Relaxed point defects in MgCdSi2P4 (I-4)

Each is one defect in a periodic cell, named by the atoms that it adds and removes. Nearby atoms may have rearranged, and its site needn't be the most stable one. Unless it was free, the lattice is the bulk crystal's, which may come from another functional.

One interstitial H atom (Cd6HMg6P24Si12, charge +1), loosely relaxed in r2SCAN:
49
Lattice="-8.5529 2.851 -5.1773 -2.851 8.5529 5.1773 2.851 8.5529 -5.1773" pbc="T T T"
Cd -5.707 8.558 -7.789
P -7.134 6.88 -6.479
P -4.256 10.239 -6.474
P -7.173 12.596 -6.522
Si -5.785 11.365 -5.29
Si -5.712 5.7 -5.205
Mg -2.876 8.533 -5.226
Mg -8.52 14.276 -5.174
P -1.106 9.883 -4.029
P -4.686 12.941 -4.015
P -6.867 4.253 -3.932
P -4.53 7.135 -3.935
P 1.19 7.119 -3.95
P -6.878 9.955 -3.934
P -6.867 15.709 -3.942
H -4.249 12.004 -3.076
Si 0.019 8.513 -2.651
Si -5.699 2.86 -2.615
Cd -8.53 5.722 -2.636
Cd -2.847 5.699 -2.62
Si -5.689 8.545 -2.636
Cd -8.556 11.423 -2.637
Si -5.769 14.332 -2.574
Cd -2.438 11.125 -2.337
P -1.375 1.678 -1.314
P -4.286 4.023 -1.291
P -7.082 7.379 -1.288
P -1.399 7.375 -1.316
P -9.967 9.741 -1.308
P -4.294 9.728 -1.29
P -7.118 13.085 -1.298
P -1.37 13.118 -1.293
P -4.277 15.435 -1.314
Si -2.815 2.855 -0.062
Mg -5.632 5.72 -0.02
Mg -0.003 5.694 -0.037
Si -2.833 8.544 -0.032
Si -8.525 8.579 -0.041
Mg -5.702 11.417 -0.012
Si -2.862 14.246 -0.031
P -1.678 4.29 1.244
P -1.673 10.011 1.222
P -4.013 12.806 1.242
P -3.992 7.122 1.262
P -7.376 10.011 1.255
Si -2.813 5.715 2.553
Cd -5.689 8.575 2.556
Si -2.832 11.409 2.552
Mg -2.838 8.548 5.146

One interstitial H atom (Cd6HMg6P24Si12, charge -1), loosely relaxed in r2SCAN:
49
Lattice="-8.5529 2.851 -5.1773 -2.851 8.5529 5.1773 2.851 8.5529 -5.1773" pbc="T T T"
Mg -5.657 11.425 -10.27
Cd -5.78 8.49 -7.682
P -7.257 6.727 -6.558
P -4.279 10.243 -6.453
P -7.154 12.609 -6.425
Si -5.754 5.724 -5.249
Mg -8.511 8.468 -5.245
Mg -2.868 8.588 -5.15
Si -5.711 11.418 -5.174
Mg -8.556 14.304 -5.15
Si -0.013 11.419 -5.114
Mg -2.845 14.286 -5.139
P -6.846 4.295 -3.87
P -4.575 7.16 -3.937
P 1.195 7.19 -3.871
P -6.888 9.952 -3.926
P -4.55 12.871 -3.89
P -6.867 15.691 -3.873
P -1.195 9.986 -3.847
Si -5.7 2.877 -2.563
Cd -8.558 5.728 -2.581
Cd -2.903 5.733 -2.618
Si -5.705 8.562 -2.605
Si -0.004 8.568 -2.565
Cd -8.529 11.424 -2.591
Cd -2.866 11.458 -2.551
Si -5.719 14.264 -2.557
P -1.395 7.337 -1.287
P -7.104 7.403 -1.253
P -4.268 9.708 -1.305
P -1.406 13.142 -1.251
P -4.312 15.477 -1.271
P -4.289 4.043 -1.232
P -9.984 9.767 -1.244
P -7.091 13.063 -1.24
P -1.425 1.661 -1.102
Si -2.818 8.534 -0.026
Si -8.55 8.579 0.022
Si -2.841 14.351 0.002
Mg -5.61 11.37 0.063
P -1.645 9.968 1.225
P -4.046 12.947 1.203
P -1.693 4.336 1.307
P -4.019 7.157 1.305
P -7.392 10.03 1.297
H -4.267 10.389 1.449
Si -3.196 11.166 2.31
Si -2.846 5.754 2.609
Cd -5.701 8.629 2.659

One interstitial H atom (Cd6HMg6P24Si12, atomic moments summing to 0.2 μB), loosely relaxed in r2SCAN:
49
Lattice="-8.5529 2.851 -5.1773 -2.851 8.5529 5.1773 2.851 8.5529 -5.1773" pbc="T T T"
Cd -5.698 8.556 -7.804
P -7.128 6.878 -6.479
P -4.247 10.23 -6.466
P -7.175 12.602 -6.501
Si -5.777 11.374 -5.291
Si -5.716 5.699 -5.195
Mg -2.881 8.532 -5.224
Mg -8.538 14.272 -5.191
P -1.127 9.89 -4.024
P -4.695 12.952 -4.009
P -6.878 4.251 -3.924
P -4.534 7.136 -3.925
P 1.193 7.13 -3.929
P -6.88 9.963 -3.933
P -6.87 15.696 -3.95
H -4.148 12.006 -3.133
Si -5.702 2.846 -2.62
Cd -8.543 5.721 -2.636
Cd -2.845 5.696 -2.622
Si 0.011 8.54 -2.646
Si -5.699 8.551 -2.634
Cd -8.564 11.431 -2.639
Si -5.772 14.338 -2.566
Cd -2.379 11.085 -2.272
P -1.383 1.684 -1.312
P -4.302 4.025 -1.298
P -7.085 7.373 -1.286
P -1.397 7.381 -1.317
P -9.976 9.737 -1.32
P -4.295 9.737 -1.302
P -7.12 13.081 -1.288
P -1.366 13.124 -1.275
P -4.28 15.444 -1.305
Si -2.847 2.846 -0.066
Mg -5.644 5.718 -0.011
Mg -0.006 5.691 -0.037
Si -8.537 8.566 -0.049
Si -2.833 8.562 -0.048
Mg -5.694 11.418 -0.008
Si -2.847 14.261 -0.033
P -1.688 4.279 1.236
P -7.378 10.004 1.243
P -1.673 10.015 1.218
P -3.996 12.812 1.247
P -3.987 7.118 1.254
Si -2.826 5.703 2.548
Cd -5.689 8.571 2.543
Si -2.821 11.396 2.556
Mg -2.843 8.55 5.132

One interstitial B atom (BCd6Mg6P24Si12, charge +3), loosely relaxed in r2SCAN:
49
Lattice="-8.5529 2.851 -5.1773 -2.851 8.5529 5.1773 2.851 8.5529 -5.1773" pbc="T T T"
Cd -5.622 8.428 -7.665
Si -2.876 11.367 -7.711
P -7.174 6.837 -6.434
P -4.299 10.201 -6.407
P -7.077 12.591 -6.423
Mg -8.516 3.104 -5.237
Mg -8.512 8.568 -5.196
Mg -2.893 14.236 -5.2
Si -5.712 5.706 -5.14
Mg -2.865 8.534 -5.135
Si -5.714 11.378 -5.104
Si -5.675 17.013 -5.065
P 1.168 6.973 -4.023
P -4.575 7.167 -3.874
P -1.074 9.934 -3.918
P -4.511 12.834 -3.856
P -6.881 15.548 -3.884
P -6.852 4.253 -3.85
P -6.927 9.967 -3.819
Cd -2.987 11.133 -2.775
Cd -8.529 5.708 -2.576
Cd -2.917 5.707 -2.587
Cd -8.555 11.502 -2.552
Cd -2.831 17.033 -2.627
Si -5.736 8.548 -2.549
Si 0.092 8.614 -2.544
Si -5.727 14.182 -2.529
P -1.471 1.675 -1.347
P -4.327 4.019 -1.256
P -7.146 7.381 -1.255
P -1.344 7.351 -1.35
P -4.346 15.44 -1.293
P -4.319 9.692 -1.218
P -7.112 13.059 -1.173
P -10.142 9.594 -1.115
P -1.213 13.378 -1.029
Si -2.849 2.869 -0.051
Si -2.805 8.52 -0.06
B -0.373 14.841 -0.121
Mg -0.01 11.314 0.016
Si -3.101 14.171 0.002
Mg -5.77 11.319 0.05
P -1.621 4.253 1.217
P -4.002 7.079 1.188
P -7.429 9.941 1.347
P -1.703 9.959 1.277
P -4.122 12.737 1.307
Si -2.814 5.67 2.404
Si -2.868 11.383 2.575

One interstitial B atom (BCd6Mg6P24Si12, charge +1), loosely relaxed in r2SCAN:
49
Lattice="-8.5529 2.851 -5.1773 -2.851 8.5529 5.1773 2.851 8.5529 -5.1773" pbc="T T T"
Cd -5.555 8.505 -7.693
Cd -5.645 14.226 -7.718
P -7.151 6.864 -6.505
P -4.191 10.232 -6.405
P -7.095 12.579 -6.39
Si -5.683 5.714 -5.209
Mg -8.493 8.545 -5.19
Si -5.646 11.392 -5.152
Mg -2.82 14.227 -5.152
Si -5.674 17.061 -5.19
Mg -2.802 8.63 -5.061
P -6.926 15.622 -4.009
P -4.516 7.163 -3.943
P 1.566 7.369 -3.858
P -6.828 9.948 -3.909
P -4.516 12.858 -3.871
P -6.751 4.3 -3.844
P -1.102 10.02 -3.781
Cd -8.522 11.432 -2.686
Si -5.812 14.239 -2.669
Si -5.635 2.828 -2.557
Si -5.676 8.529 -2.605
Si 0.104 8.55 -2.565
Cd -2.938 5.721 -2.541
Cd -2.776 17.007 -2.545
Cd -2.823 11.529 -2.449
P -1.346 7.334 -1.322
P -7.045 7.358 -1.251
P -9.867 9.745 -1.308
P -4.248 9.695 -1.309
P -7.132 13.062 -1.299
P -4.477 15.424 -1.329
P -1.378 1.604 -1.222
P -4.252 3.986 -1.2
P -1.263 13.351 -1.147
Si -2.819 8.509 -0.051
Mg -5.909 11.174 -0.135
Mg -0.041 11.373 -0.056
Mg -11.124 11.522 -0.07
Si -2.779 2.834 0.041
Si -3.567 13.915 -0.04
B -1.79 14.553 0.214
P -1.702 9.989 1.224
P -1.573 4.269 1.277
P -3.947 7.066 1.255
P -4.387 12.48 1.343
P -7.395 9.87 1.36
Si -2.685 5.733 2.539
Si -2.884 11.33 2.591

One interstitial B atom (BCd6Mg6P24Si12, charge -1), loosely relaxed in r2SCAN:
49
Lattice="-8.5529 2.851 -5.1773 -2.851 8.5529 5.1773 2.851 8.5529 -5.1773" pbc="T T T"
Cd -5.774 8.469 -8.077
Si -2.831 11.306 -7.764
P -4.312 10.099 -6.565
P -7.082 6.869 -6.468
P -7.097 12.577 -6.431
Si -5.682 5.655 -5.192
Mg -8.476 8.534 -5.203
Mg -2.774 8.546 -5.185
Si -5.651 11.332 -5.233
Si 0.028 11.304 -5.145
Mg -2.794 14.21 -5.11
Mg -8.524 19.582 -5.1
P 0.406 7.747 -4.497
P -6.775 15.576 -3.973
P -6.839 4.13 -3.95
P -4.5 7.127 -3.916
P -6.828 9.945 -3.918
P -4.504 12.778 -3.927
P -1.277 10.105 -3.75
Cd -8.514 11.478 -2.688
Si -5.703 14.164 -2.662
Cd -8.466 5.638 -2.626
Si -5.635 8.561 -2.601
Si -0.053 8.637 -2.524
Cd -2.791 16.964 -2.533
Cd -3.001 5.764 -2.361
Cd -2.763 11.711 -2.364
P -9.776 9.713 -1.365
P -6.989 7.316 -1.297
P -4.233 9.773 -1.284
P -7.085 13.039 -1.284
P -4.362 15.298 -1.298
P -1.335 1.511 -1.163
P -4.33 3.905 -1.19
P -1.382 7.397 -1.191
P -1.143 13.405 -1.159
Mg 0.023 11.451 -0.064
Si -8.446 8.472 -0.039
Si -2.84 8.59 0.02
Mg -5.74 11.337 0.018
Si -3.248 14.209 0.334
B -1.311 14.55 0.403
P -1.56 4.226 1.177
P -1.696 10.087 1.25
P -3.911 7.082 1.259
P -7.32 9.884 1.32
P -4.276 12.712 1.557
Si -2.622 5.694 2.492
Si -2.87 11.363 2.698

One interstitial B atom (BCd6Mg6P24Si12, atomic moments summing to 0.4 μB), loosely relaxed in r2SCAN:
49
Lattice="-8.5529 2.851 -5.1773 -2.851 8.5529 5.1773 2.851 8.5529 -5.1773" pbc="T T T"
Cd -5.595 8.51 -7.736
Si -2.777 11.359 -7.716
P -7.118 6.837 -6.491
P -7.096 12.547 -6.466
P -4.205 10.205 -6.422
Si -5.662 5.7 -5.194
Mg -8.459 8.555 -5.246
Si -5.652 11.395 -5.184
Mg -2.787 8.606 -5.079
Si 0.066 11.37 -5.124
Mg -2.81 14.259 -5.113
P -6.932 15.636 -4.032
P -4.521 7.172 -3.919
P 1.436 7.233 -3.935
P -6.841 9.971 -3.919
P -4.545 12.883 -3.917
P -6.74 4.268 -3.842
P -1.137 10.035 -3.769
Cd -8.502 11.502 -2.686
Si -5.797 14.277 -2.672
Cd -8.477 5.681 -2.56
Si 0.07 8.519 -2.628
Si -5.682 8.563 -2.602
Cd -2.766 16.96 -2.489
Cd -3.008 5.783 -2.405
Cd -2.88 11.649 -2.376
P -7.035 7.367 -1.252
P -1.351 7.375 -1.293
P -4.258 9.733 -1.302
P -9.816 9.792 -1.319
P -7.085 13.071 -1.279
P -1.166 13.351 -1.28
P -4.446 15.374 -1.278
P -1.364 1.572 -1.171
P -4.3 3.967 -1.139
Si -3.634 13.603 -0.186
Mg -0.023 11.384 -0.129
Si -8.506 8.53 -0.012
Si -2.811 8.566 -0.047
Mg -5.812 11.245 -0.012
Mg -11.171 11.445 0.01
B -1.912 14.456 0.046
P -1.521 4.276 1.214
P -1.702 10.056 1.218
P -3.898 7.097 1.251
P -7.358 9.863 1.379
P -4.438 12.571 1.586
Si -2.584 5.762 2.492
Si -2.908 11.336 2.635

One interstitial B atom (BCd6Mg6P24Si12, charge +2, atomic moments summing to 0.4 μB), loosely relaxed in r2SCAN:
49
Lattice="-8.5529 2.851 -5.1773 -2.851 8.5529 5.1773 2.851 8.5529 -5.1773" pbc="T T T"
Cd -5.606 8.428 -7.698
Si -2.874 11.361 -7.721
P -7.159 6.824 -6.45
P -4.291 10.192 -6.412
P -7.085 12.58 -6.437
Si -5.712 5.688 -5.155
Mg -8.502 8.562 -5.22
Mg -2.884 14.227 -5.194
Mg -2.85 8.558 -5.119
Si -5.71 11.378 -5.12
Si -5.676 17.007 -5.093
P -6.855 4.245 -3.858
P 1.141 6.933 -3.927
P -4.571 7.161 -3.896
P -1.085 9.977 -3.888
P -4.512 12.833 -3.855
P -6.872 15.535 -3.904
P -6.927 9.97 -3.828
Cd -2.944 11.215 -2.702
Cd -8.533 5.714 -2.581
Cd -2.904 5.712 -2.594
Si -5.73 8.544 -2.568
Si 0.109 8.59 -2.603
Cd -2.821 17.026 -2.608
Cd -8.605 11.451 -2.518
Si -5.733 14.184 -2.544
P -1.338 7.36 -1.359
P -1.473 1.681 -1.327
P -4.323 4.023 -1.27
P -7.12 7.368 -1.259
P -4.361 15.439 -1.288
P -4.315 9.691 -1.233
P -7.118 13.04 -1.196
P -10.137 9.61 -1.095
P -1.2 13.392 -1.01
Si -2.809 8.517 -0.066
B -0.379 14.906 -0.108
Mg -0.014 0.222 -0.018
Si -2.85 2.886 -0.041
Mg -5.78 11.304 0.043
Mg -0.022 11.32 -0.01
Si -3.097 14.182 0.003
P -1.626 4.279 1.224
P -4.008 7.086 1.186
P -1.702 9.953 1.272
P -4.125 12.722 1.293
P -7.425 9.922 1.351
Si -2.829 5.692 2.437
Si -2.867 11.374 2.573

One interstitial Ni atom (Cd6Mg6NiP24Si12, charge +2), loosely relaxed in r2SCAN:
49
Lattice="-8.5529 2.851 -5.1773 -2.851 8.5529 5.1773 2.851 8.5529 -5.1773" pbc="T T T"
Cd -5.662 8.509 -7.774
Si -2.838 11.31 -7.796
Cd -5.659 14.206 -7.769
P -4.239 10.198 -6.456
P -7.101 6.858 -6.397
P -7.111 12.568 -6.442
Si -5.653 5.641 -5.186
Mg -2.847 8.542 -5.178
Si -5.669 11.387 -5.197
Mg -8.513 14.242 -5.178
Mg -8.535 8.506 -5.124
Mg -8.511 19.863 -5.118
Si -0.021 11.335 -5.004
P -4.46 12.84 -3.971
P -6.828 4.208 -3.921
P -4.548 7.145 -3.941
P 1.172 7.115 -3.854
P -6.842 9.954 -3.927
P -6.845 15.632 -3.919
P -1.211 9.893 -3.814
Cd -8.556 11.394 -2.662
Cd -2.837 5.923 -2.6
Si -5.711 8.535 -2.614
Cd -2.881 11.411 -2.567
Si -5.655 14.21 -2.634
Si 0.021 14.231 -2.584
Cd -2.878 16.974 -2.618
Si 0.018 8.533 -2.529
Ni -2.124 3.417 -2.423
P -4.119 3.875 -1.375
P -7.087 7.344 -1.307
P -9.974 9.726 -1.308
P -4.284 9.679 -1.312
P -7.107 13.049 -1.348
P -1.375 13.051 -1.281
P -1.521 1.6 -1.216
P -1.353 7.379 -1.179
P -4.321 15.364 -1.225
Mg -5.61 5.677 -0.115
Mg -5.793 11.282 -0.121
Si -8.545 8.501 -0.048
Si -2.881 8.536 0.005
Si -2.772 14.262 -0.029
P -4.008 12.673 1.05
P -1.739 10.051 1.242
P -1.665 4.254 1.315
P -4.009 7.059 1.263
P -7.372 9.903 1.261
Si -2.78 11.286 2.78

One interstitial Ni atom (Cd6Mg6NiP24Si12, charge +4), relaxed in r2SCAN:
49
Lattice="-8.5529 2.851 -5.1773 -2.851 8.5529 5.1773 2.851 8.5529 -5.1773" pbc="T T T"
Mg -5.676 11.338 -10.209
Cd -5.707 8.514 -7.694
P -4.244 10.234 -6.456
P -7.104 12.585 -6.455
P -7.165 6.883 -6.364
Mg -2.848 8.531 -5.212
Si -5.688 11.395 -5.18
Si -5.692 5.695 -5.142
Mg -8.587 8.554 -5.112
Si -0.02 11.387 -5.085
Mg -8.362 14.238 -5.117
P -6.83 4.248 -3.872
P -4.53 7.169 -3.928
P -1.184 9.911 -3.865
P -6.894 9.982 -3.937
P -4.548 12.878 -3.917
P -6.821 15.747 -3.878
P 1.142 7.127 -3.787
Cd -2.919 11.35 -2.672
Si -5.665 2.847 -2.558
Cd -8.5 5.69 -2.577
Si -5.733 8.564 -2.644
Cd -8.535 11.474 -2.648
Si -5.695 14.281 -2.59
Cd -2.98 5.797 -2.467
Si -0.017 8.554 -2.503
P -1.402 13.107 -1.462
P -7.092 7.402 -1.289
P -4.361 9.749 -1.314
P -9.978 9.811 -1.281
P -7.139 13.13 -1.318
P -4.252 15.413 -1.283
P -4.255 4.001 -1.234
P -1.419 7.384 -1.211
P -1.437 1.584 -1.093
Mg -5.788 11.411 -0.062
Mg -5.698 5.703 -0.016
Si -8.515 8.601 -0.03
Si -2.921 8.58 -0.041
Ni -2.336 12.098 0.079
Si -2.979 14.321 0.184
P -1.844 10.182 1.203
P -4.051 7.159 1.256
P -7.359 10.018 1.283
P -1.69 4.265 1.357
P -4.059 12.68 1.368
Si -2.775 5.822 2.525
Cd -5.697 8.594 2.604
Si -2.915 11.353 2.837

One interstitial Ni atom (Cd6Mg6NiP24Si12, charge +1, atomic moments summing to 0.7 μB), loosely relaxed in r2SCAN:
49
Lattice="-8.5529 2.851 -5.1773 -2.851 8.5529 5.1773 2.851 8.5529 -5.1773" pbc="T T T"
Cd -5.676 8.498 -7.782
Si -2.852 11.331 -7.801
P -4.257 10.2 -6.471
P -7.119 12.568 -6.455
P -7.111 6.851 -6.422
Si -5.664 5.649 -5.204
Mg -8.538 8.511 -5.152
Mg -2.849 8.545 -5.2
Si -5.685 11.383 -5.2
Mg -8.544 14.229 -5.186
Si -5.694 17.047 -5.208
Si 0.019 11.364 -5.101
Mg -8.503 19.859 -5.116
P -4.488 12.828 -3.952
P -6.835 4.221 -3.923
P -4.547 7.146 -3.946
P 1.169 7.103 -3.873
P -6.848 9.942 -3.923
P -1.177 9.911 -3.886
P -6.851 15.612 -3.924
Cd -8.517 5.666 -2.599
Cd -2.849 5.88 -2.614
Si -5.698 8.54 -2.603
Si 0.025 8.54 -2.575
Cd -8.538 11.366 -2.613
Cd -2.853 11.391 -2.596
Si -5.672 14.21 -2.617
Si 0.006 14.229 -2.578
Cd -2.851 17.021 -2.61
Ni -2.236 3.35 -2.311
P -4.219 3.932 -1.33
P -7.084 7.346 -1.3
P -9.976 9.696 -1.285
P -4.272 9.693 -1.295
P -7.081 13.035 -1.305
P -1.405 13.056 -1.271
P -4.308 15.392 -1.26
P -1.404 1.577 -1.217
P -1.352 7.377 -1.233
Mg -5.644 5.685 -0.066
Si -2.849 8.528 -0.004
Mg -5.735 11.323 -0.043
Si -2.831 14.261 -0.021
P -3.957 12.684 1.185
P -1.67 4.268 1.306
P -4.003 7.067 1.258
P -7.379 9.922 1.262
P -1.668 9.963 1.26
Si -2.771 11.332 2.653

One interstitial Ni atom (Cd6Mg6NiP24Si12, charge +3, atomic moments summing to 0.7 μB), relaxed in r2SCAN:
49
Lattice="-8.5529 2.851 -5.1773 -2.851 8.5529 5.1773 2.851 8.5529 -5.1773" pbc="T T T"
Mg -5.685 11.352 -10.216
Cd -5.701 8.53 -7.693
Si -2.831 11.4 -7.747
P -7.158 6.889 -6.363
P -4.239 10.231 -6.449
P -7.106 12.567 -6.45
Mg -2.84 8.55 -5.206
Si -5.679 11.391 -5.182
Si -5.703 5.701 -5.134
Mg -8.581 8.563 -5.105
Si -0.026 11.394 -5.104
Mg -8.366 14.236 -5.132
P -6.84 4.249 -3.871
P -4.526 7.175 -3.929
P -1.181 9.925 -3.864
P -6.875 9.976 -3.925
P -4.537 12.88 -3.928
P -6.838 15.747 -3.888
P 1.145 7.111 -3.803
Cd -2.928 11.343 -2.68
Cd -8.504 5.691 -2.566
Si -5.727 8.558 -2.621
Cd -8.519 11.466 -2.635
Si -5.698 14.28 -2.605
Cd -2.981 5.806 -2.463
Si -0.01 8.557 -2.526
P -1.403 13.112 -1.452
P -7.1 7.395 -1.288
P -4.349 9.748 -1.301
P -9.982 9.804 -1.275
P -7.135 13.139 -1.308
P -4.262 15.411 -1.286
P -4.266 4.003 -1.248
P -1.412 7.394 -1.213
P -1.439 1.591 -1.103
Mg -5.7 5.715 -0.026
Si -8.512 8.595 -0.027
Si -2.922 8.576 -0.03
Mg -5.79 11.404 -0.047
Ni -2.344 12.082 0.077
Si -2.983 14.315 0.169
P -1.836 10.175 1.212
P -1.688 4.258 1.348
P -4.052 7.148 1.264
P -7.365 10.004 1.294
P -4.058 12.682 1.375
Si -2.775 5.814 2.523
Cd -5.693 8.596 2.604
Si -2.911 11.364 2.841

One interstitial Ni atom (Cd12Mg12NiP48Si24), loosely relaxed in r2SCAN:
97
Lattice="-5.7019 5.7019 -10.3545 -8.5529 -8.5529 -5.1773 -8.5529 8.5529 5.1773" pbc="T T T"
P -12.565 -1.449 -14.252
Cd -14.243 0.001 -12.942
P -12.803 -4.031 -11.627
P -18.511 1.675 -11.628
P -12.793 1.673 -11.619
Si -14.26 2.837 -10.372
Mg -17.096 5.696 -10.351
Mg -11.408 -0.026 -10.344
Si -8.564 2.901 -10.347
Mg -22.798 5.699 -10.347
P -9.71 -4.303 -9.085
P -13.088 -1.434 -9.074
P -15.424 1.401 -9.088
P -9.649 1.354 -9.143
P -18.784 4.29 -9.083
P -13.11 4.316 -9.116
P -7.375 4.304 -9.062
P -15.429 7.121 -9.073
P -9.711 7.107 -9.087
Cd -11.387 -2.867 -7.751
Si -14.267 -0.02 -7.779
Si -8.513 -0.022 -7.751
Cd -17.105 2.846 -7.771
Cd -5.692 2.841 -7.762
Cd -11.375 2.994 -7.847
Si -19.949 5.694 -7.761
Si -14.258 5.714 -7.766
Si -8.531 5.726 -7.76
Cd -11.397 8.552 -7.775
Cd -17.108 8.561 -7.743
Ni -10.789 0.495 -7.404
P -9.933 -6.873 -6.456
P -15.665 -1.182 -6.456
P -12.804 1.134 -6.504
P -15.65 4.522 -6.462
P -12.84 6.871 -6.456
P -9.906 -1.254 -6.369
P -7.124 1.161 -6.444
P -9.931 4.556 -6.44
P -18.542 6.859 -6.449
P -7.128 6.883 -6.442
P -15.67 10.257 -6.434
Si -11.391 -5.707 -5.188
Si -17.095 0.001 -5.186
Si -5.684 -0.006 -5.175
Mg -19.95 2.848 -5.173
Mg -8.566 2.818 -5.189
Mg -14.199 2.852 -5.229
Si -17.092 5.689 -5.18
Si -11.399 5.707 -5.171
Si -5.703 5.682 -5.178
Mg -14.264 8.553 -5.18
Mg -8.553 8.552 -5.18
Si -11.402 11.398 -5.177
Mg -8.481 -2.912 -5.131
Si -11.373 -0.016 -5.144
P -10.233 -4.26 -3.907
P -12.588 -1.447 -3.901
P -6.851 -1.444 -3.889
P -10.227 1.437 -3.869
P -4.527 1.444 -3.902
P -15.904 1.453 -3.937
P -12.562 4.249 -3.904
P -6.882 4.239 -3.914
P -15.92 7.12 -3.909
P -10.227 7.148 -3.901
P -12.571 9.951 -3.907
Si -11.41 -2.855 -2.594
Si -5.686 -2.849 -2.575
Cd -14.255 0.003 -2.587
Cd -8.539 -0.007 -2.578
Cd -2.833 0.014 -2.599
Si -17.08 2.849 -2.602
Si -5.702 2.849 -2.592
Si -11.395 2.851 -2.574
Cd -14.243 5.691 -2.594
Cd -8.552 5.69 -2.597
Si -11.4 8.549 -2.586
P -9.999 -1.688 -1.284
P -4.29 -1.649 -1.285
P -12.799 1.674 -1.266
P -7.11 1.691 -1.27
P -15.669 4.001 -1.279
P -9.995 4.025 -1.265
P -4.294 4.011 -1.274
P -12.797 7.372 -1.269
P -9.995 9.721 -1.274
Mg -5.699 0.019 -0.015
Si -14.237 2.84 0.01
Si -8.551 2.859 0.008
Mg -11.392 5.703 0.015
Mg -5.702 5.695 -0.004
P -13.08 4.297 1.282
P -7.385 4.3 1.284
P -9.708 7.119 1.274
Si -8.552 5.71 2.599
P -7.141 6.874 3.909

One interstitial Cl atom (Cd6ClMg6P24Si12, charge -1), loosely relaxed in r2SCAN:
49
Lattice="-8.5529 2.851 -5.1773 -2.851 8.5529 5.1773 2.851 8.5529 -5.1773" pbc="T T T"
Cd -5.684 8.512 -7.776
Cd -5.674 14.18 -7.736
P -4.24 10.155 -6.463
P -7.078 6.835 -6.43
P -7.133 12.493 -6.449
Mg -8.489 8.484 -5.188
Mg -2.822 8.486 -5.156
Si -5.683 11.324 -5.195
Si -5.763 17.012 -5.186
Si -5.667 5.653 -5.137
Si 0.028 11.383 -5.14
Mg -2.991 14.369 -4.922
P 1.301 7.151 -3.98
P -6.867 4.21 -3.882
P -6.88 9.934 -3.887
P -1.089 9.866 -3.899
P -4.607 12.793 -3.858
P -6.921 15.574 -3.937
P -4.54 7.146 -3.828
Cl -3.644 3.936 -3.441
Cd -2.79 11.389 -2.681
Si -5.619 2.837 -2.571
Si 0.073 8.449 -2.631
Si -5.713 8.551 -2.579
Cd -8.535 11.37 -2.588
Si -5.744 14.229 -2.581
Cd -3.336 5.918 -1.871
P -1.414 1.752 -1.37
P -1.325 13.071 -1.396
P -7.112 7.35 -1.269
P -9.988 9.703 -1.284
P -4.217 9.7 -1.319
P -7.117 13.054 -1.314
P -4.248 15.397 -1.313
P -1.335 7.335 -1.241
P -4.623 3.882 -0.731
Mg -5.567 11.401 -0.084
Mg -0.009 11.352 -0.072
Si -2.695 14.255 -0.089
Si -2.773 8.571 -0.015
P -7.433 9.884 1.179
P -3.773 12.879 1.196
P -1.601 4.25 1.272
P -3.942 7.134 1.257
P -1.616 9.97 1.278
Si -2.772 5.69 2.524
Cd -5.713 8.58 2.544
Si -2.764 11.45 2.516
Mg -2.829 8.626 5.083

One interstitial Cl atom (Cd6ClMg6P24Si12, charge +1), relaxed in r2SCAN:
49
Lattice="-8.5529 2.851 -5.1773 -2.851 8.5529 5.1773 2.851 8.5529 -5.1773" pbc="T T T"
Mg -5.742 11.394 -10.253
Cd -5.749 8.526 -7.792
Si -2.822 11.398 -7.729
P -4.252 10.192 -6.476
P -7.074 12.524 -6.519
P -7.18 6.858 -6.422
Mg -7.902 14.806 -6.017
Si -5.701 5.705 -5.18
Mg -2.878 8.549 -5.155
Si -5.683 11.38 -5.218
Mg -2.917 14.254 -5.18
Si -0.095 11.417 -5.059
P -6.863 9.935 -3.957
P -6.812 4.214 -3.93
P -4.535 7.132 -3.884
P 1.103 7.137 -3.872
P -4.58 12.856 -3.938
P -6.842 15.74 -3.947
P -1.24 9.948 -3.825
Cd -8.393 5.667 -2.639
Cd -2.859 5.694 -2.565
Si -0.032 8.548 -2.555
Si -5.698 8.567 -2.61
Cd -2.889 11.473 -2.617
Si -5.728 14.278 -2.638
Cd -8.425 11.35 -2.543
Cd -2.905 17.131 -2.521
P -1.477 13.277 -1.422
P -7.108 7.43 -1.274
P -4.324 9.784 -1.299
P -7.116 13.122 -1.306
P -4.353 15.432 -1.266
P -4.31 4.048 -1.212
P -1.428 7.383 -1.213
P -9.993 9.799 -1.237
P -1.515 1.667 -1.099
Si -2.994 8.498 -0.061
Si -8.509 8.632 0.02
Mg -5.711 11.462 -0.013
Si -2.898 14.278 0.01
Mg -0.049 5.663 0.056
Cl -1.284 11.201 0.398
P -4.126 7.138 1.256
P -7.331 10.054 1.287
P -4.033 12.787 1.306
P -1.735 4.287 1.413
P -1.987 9.674 1.61
Si -2.866 5.861 2.554
Si -3.017 11.396 2.772

One interstitial Cl atom (Cd6ClMg6P24Si12, atomic moments summing to 0.5 μB), loosely relaxed in r2SCAN:
49
Lattice="-8.5529 2.851 -5.1773 -2.851 8.5529 5.1773 2.851 8.5529 -5.1773" pbc="T T T"
Cd -5.719 8.491 -7.772
Si -2.909 11.36 -7.703
Cd -5.73 14.244 -7.725
P -7.199 12.554 -6.456
P -7.112 6.81 -6.425
P -4.323 10.165 -6.429
Mg -2.857 8.516 -5.157
Mg 2.819 8.552 -5.153
Si -5.765 11.376 -5.185
Si -5.721 5.647 -5.12
Si -5.749 17.087 -5.146
Mg -3.011 14.297 -4.973
P 1.171 7.093 -3.899
P -4.624 7.19 -3.897
P -6.922 9.925 -3.916
P -1.144 9.921 -3.932
P -6.916 15.606 -3.915
P -6.901 4.228 -3.842
P -4.637 12.795 -3.849
Cl -2.4 4.372 -3.372
Cd -2.844 11.381 -2.653
Si -0.016 8.507 -2.62
Si -5.761 8.561 -2.582
Si -5.774 14.219 -2.559
Cd -2.872 17.095 -2.604
Cd -8.456 11.297 -2.478
Cd -3.537 6.077 -1.941
P -1.323 13.116 -1.451
P -1.416 1.664 -1.305
P -1.427 7.363 -1.286
P -4.305 9.729 -1.292
P -4.314 15.398 -1.286
P -7.142 7.381 -1.235
P -10.015 9.724 -1.238
P -7.119 13.049 -1.213
P -4.551 3.935 -0.98
Mg 0.008 5.673 -0.074
Si -2.743 14.263 -0.141
Si -2.847 2.841 -0.011
Si -2.818 8.575 -0.014
Mg -5.686 11.384 0.043
Mg -0.105 11.402 -0.019
P -3.109 12.182 0.628
P -1.628 4.279 1.213
P -3.992 7.124 1.228
P -7.428 9.988 1.294
P -1.544 9.809 1.351
Si -2.759 5.731 2.485
Si -2.697 11.25 2.614
